Computed properties of V4AlSnC2 (P-6m2)

V4AlSnC2 was modelled from V4GaGeC2 (P-6m2; itself a constructed crystal) by replacing Ge by Sn, then replacing Ga by Al.

r2SCAN: meta-GGA DFT (our DFT code), gave the structure
HSE06: hybrid DFT (our DFT code), relaxed for itself
PBEsol: plane-wave DFT (our DFT code), relaxed for itself

Computing times, on virtual CPUs of a shared AMD EPYC server
Method | k-points | One run
r2SCAN (our DFT code) | 14×14×3 | 51 s on 1 CPU
PBEsol (our DFT code) | 14×14×3 | 26 s on 1 CPU
r2SCAN+SOC (our DFT code) | 14×14×3 | 95 s on 1 CPU
HSE06 (our DFT code) | 11×11×3 | 1.7 min on 4 CPUs
RPA@r2SCAN (VASP) | n/a | not given
One run is the wall time to compute the 8-atom cell from scratch, at fixed geometry with those k-points, plus any analysis of its bands, orbitals and charges, which differs between methods. The RPA's time for a cell covers about twenty starts of its program, on the primitive cell and several k-meshes, which count as one run.

The formation energy's elemental references include diamond-cubic C. HSE06 tends to make a metal's bands too wide and its moments too large, so a GGA is often nearer to measurement. The density of states is a broadened average over interpolated bands, and can be 20% or more from the value at the Fermi level itself.

The crystal is hexagonal (P-6m2). Its primitive cell in extended XYZ format, in Å:
8
Lattice="2.9872 0 0 -1.4936 2.587 0 0 0 13.02" pbc="T T T"
C 1.494 0.862 3.196
C 1.494 0.862 9.824
V 0 0 4.265
V 0 0 8.755
V 0 1.725 2.124
V 0 1.725 10.896
Al 0 0 0
Sn 0 1.725 6.51

At 0 K, r2SCAN finds no imaginary vibration at the zone centre. The RPA's numerical error is about 5 meV per atom in a crystal with a clear gap and 15 in one without, or at times three times that, so it doesn't resolve smaller differences. In RPA@r2SCAN (VASP), at the r2SCAN geometry, this crystal's formation energy from the elements is −0.446 eV/atom.

Property | r2SCAN | HSE06 | PBEsol
Formation energy (eV/atom) | −0.487 | −0.509 | −0.486
Volume per atom (Å³) | 12.58 | 12.33 | 12.37
Bulk modulus (GPa) | n/a | n/a | 178
Density of states at E_F (states/eV per atom) | 0.56 | 0.35 | 0.58
Shear modulus (GPa) | n/a | n/a | 118
Debye temperature from elasticity (K) | n/a | n/a | 619

It has no band gap in r2SCAN, and the states at the Fermi level are mainly V d. It has none in HSE06 either.